Relaxed structures from a DFT study of these cases:
- AlCl3 adsorbed on a full inhibitor layer of butanethiol (bound by BuSH → C4H9S* + ½ H2; 6.1 per nm²) on bare Cu(111)
- the reaction [C4H9S]* + AlCl3 → Cl* + [C4H9S]AlCl2 at a full inhibitor layer of butanethiol (bound by BuSH → C4H9S* + ½ H2; 6.1 per nm²) on bare Cu(111)
- AlCl3 adsorbed on a full inhibitor layer of butanethiol (bound by BuSH → C4H9S* + ½ H2; 6.1 per nm²), less one molecule per cell, on bare Cu(111)
- the reaction [C4H9S]* + AlCl3 → Cl* + [C4H9S]AlCl2* at a full inhibitor layer of butanethiol (bound by BuSH → C4H9S* + ½ H2; 6.1 per nm²), less one molecule per cell, on bare Cu(111)

They can include metastable forms and reference structures, such as a clean host or a free molecule. Learned potentials proposed many of the starting structures, and made any amorphous part.

A slab (AlC32Cl3Cu108H72S8), relaxed in r2SCAN+rVV10 with the first 54 atoms held:
224
Lattice="13.0813 0 0 -6.5407 11.3288 0 0 0 30" pbc="T T F"
Cu 2.907 0 6
Cu 7.267 0 6
Cu 11.628 0 6
Cu 0.727 1.259 6
Cu 5.087 1.259 6
Cu 9.448 1.259 6
Cu -1.454 2.518 6
Cu 2.907 2.518 6
Cu 7.267 2.518 6
Cu 0.727 3.776 6
Cu 5.087 3.776 6
Cu 9.448 3.776 6
Cu -1.454 5.035 6
Cu 2.907 5.035 6
Cu 7.267 5.035 6
Cu -3.634 6.294 6
Cu 0.727 6.294 6
Cu 5.087 6.294 6
Cu -1.454 7.553 6
Cu 2.907 7.553 6
Cu 7.267 7.553 6
Cu -3.634 8.811 6
Cu 0.727 8.811 6
Cu 5.087 8.811 6
Cu -5.814 10.07 6
Cu -1.453 10.07 6
Cu 2.907 10.07 6
Cu 1.454 0 8.056
Cu 5.814 0 8.056
Cu 10.174 0 8.056
Cu -0.727 1.259 8.056
Cu 3.634 1.259 8.056
Cu 7.994 1.259 8.056
Cu 1.454 2.518 8.056
Cu 5.814 2.518 8.056
Cu 10.174 2.518 8.056
Cu -0.727 3.776 8.056
Cu 3.634 3.776 8.056
Cu 7.994 3.776 8.056
Cu -2.907 5.035 8.056
Cu 1.454 5.035 8.056
Cu 5.814 5.035 8.056
Cu -0.727 6.294 8.056
Cu 3.634 6.294 8.056
Cu 7.994 6.294 8.056
Cu -2.907 7.553 8.056
Cu 1.454 7.553 8.056
Cu 5.814 7.553 8.056
Cu -5.087 8.811 8.056
Cu -0.727 8.811 8.056
Cu 3.634 8.811 8.056
Cu -2.907 10.07 8.056
Cu 1.454 10.07 8.056
Cu 5.814 10.07 8.056
Cu 8.715 0.004 10.064
Cu 2.166 1.248 10.124
Cu 6.533 1.257 10.132
Cu 10.886 1.255 10.132
Cu -0.017 2.503 10.07
Cu 4.357 2.497 10.074
Cu 8.723 2.519 10.118
Cu 10.892 3.748 10.092
Cu 2.191 3.756 10.106
Cu 6.559 3.773 10.131
Cu -0.021 5.033 10.09
Cu 4.35 5.026 10.084
Cu -2.191 6.312 10.097
Cu 2.184 6.277 10.087
Cu 6.556 6.286 10.105
Cu -0.016 7.545 10.091
Cu 4.352 7.55 10.106
Cu 8.723 7.539 10.128
Cu -2.202 8.808 10.123
Cu 2.161 8.79 10.093
Cu 6.527 8.797 10.134
Cu 4.378 10.049 10.112
Cu -4.366 10.062 10.098
Cu 0.003 10.059 10.118
Cu -2.174 11.307 10.1
Cu 6.541 11.32 10.093
Cu 8.705 5.03 10.161
Cu 2.908 10.063 12.045
Cu 0.732 1.291 12.148
Cu 0.725 3.782 12.057
Cu 5.082 3.767 12.065
Cu -1.458 5.028 12.085
Cu 0.71 6.225 12.085
Cu 5.084 6.264 12.079
Cu 2.933 7.531 12.122
Cu 7.256 7.488 12.149
Cu -5.853 10.151 12.127
Cu -3.636 11.28 12.117
Cu 0.744 11.274 12.132
Cu 5.052 11.262 12.134
Cu 9.46 1.233 12.158
Cu 5.095 1.269 12.155
Cu -1.444 2.555 12.179
Cu 2.891 2.565 12.16
Cu 7.259 2.58 12.184
Cu 9.462 3.743 12.172
Cu 2.93 5.016 12.157
Cu -3.615 6.317 12.195
Cu -1.429 7.544 12.159
Cu -3.621 8.814 12.182
Cu 0.733 8.812 12.164
Cu 5.056 8.76 12.243
Cu -1.421 10.097 12.164
Cu 7.22 5.047 12.285
S -5.139 8.963 13.846
S -0.69 1.326 13.932
S 3.585 1.309 13.902
S 7.989 1.319 13.908
S 10.131 5.03 13.986
Cl 1.449 7.354 13.961
S -1.601 8.92 14.047
H -0.796 6.028 14.436
H 2.693 9.563 14.431
S 4.723 8.289 14.524
S 6.496 5.222 14.604
Cl 3.012 4.701 14.66
H -0.804 4.303 14.829
C -1.36 5.237 14.929
H 4.083 10.464 15.05
H 5.169 2.704 15.071
H 0.783 2.848 15.111
C 3.517 9.532 15.148
H -0.07 10.455 15.132
H 9.446 2.752 15.167
H 8.391 6.543 15.235
C 4.655 1.78 15.344
Al 4.517 6.141 15.263
H -3.907 10.418 15.269
H 5.402 0.991 15.439
C 9.001 1.777 15.386
C 0.327 1.892 15.38
C -0.503 9.496 15.429
H 9.803 1.041 15.454
H 1.133 1.165 15.492
H 0.308 8.777 15.523
C -4.497 9.522 15.478
C 7.512 6.213 15.788
H -3.81 8.733 15.788
H 6.926 7.095 16.047
H 6.854 10.577 16.225
C -1.587 5.613 16.379
H -2.291 6.451 16.425
H -1.337 2.716 16.457
H 3.076 2.713 16.458
H 0.101 6.921 16.543
C -5.56 9.765 16.531
C 8.143 1.802 16.633
C 3.833 1.939 16.605
C -0.538 1.986 16.622
H 7.407 2.608 16.553
H 6.883 8.885 16.638
C 2.987 9.357 16.555
H -2.05 10.381 16.642
H 7.572 0.869 16.7
H 2.533 8.366 16.671
C -1.295 9.592 16.721
H 2.17 10.081 16.665
H 3.295 1.007 16.809
H 12.042 1.025 16.785
H 8.66 4.7 16.779
H 0.492 5.252 16.837
H -2.05 4.783 16.927
H -1.847 8.657 16.877
C 7.892 5.438 17.035
C -0.267 6.016 17.036
H 7.027 4.889 17.418
Cl 4.394 6.133 17.409
H 4.452 10.592 17.506
H 5.27 3.207 17.572
H 4.824 8.881 17.56
H 0.78 3.305 17.705
H -3.882 7.013 17.712
C 4.008 9.6 17.653
C 4.702 2.299 17.805
H 9.57 2.894 17.812
H 0.183 10.746 17.783
H -4.341 11.011 17.801
H 9.715 1.156 17.95
C 8.984 1.971 17.893
C 0.258 2.357 17.87
C -0.42 9.847 17.945
C -4.904 10.075 17.877
H 5.439 1.506 17.973
H 1.041 1.61 18.034
C 8.397 6.387 18.118
H 0.292 9.023 18.062
H -4.162 9.301 18.097
H 7.582 7.069 18.387
C -0.396 6.253 18.533
H -1.163 7.001 18.747
H 6.418 10.916 18.826
H 3.194 3.367 18.931
H -1.403 3.215 18.971
H 0.546 6.605 18.961
C 3.393 9.505 19.041
C 7.185 10.166 19.026
C -0.625 2.46 19.107
C 3.882 2.529 19.067
H 7.414 2.812 19.129
H 9.715 4.985 19.122
H -0.677 5.338 19.057
H -1.925 10.863 19.131
C 8.148 2.005 19.164
H 2.983 8.506 19.211
H 6.676 9.212 19.181
C -1.242 10.014 19.216
H 2.579 10.225 19.161
H 7.6 1.068 19.299
H 11.953 1.513 19.315
H 3.288 1.645 19.32
C 8.892 5.664 19.362
H -1.847 9.126 19.414
H 8.094 5.071 19.813
H 4.13 9.7 19.822
H 4.522 2.756 19.922
H 8.773 2.156 20.047
H -0.043 2.732 19.99
H -5.398 10.437 19.96
H 9.253 6.367 20.115
H -0.604 10.182 20.086
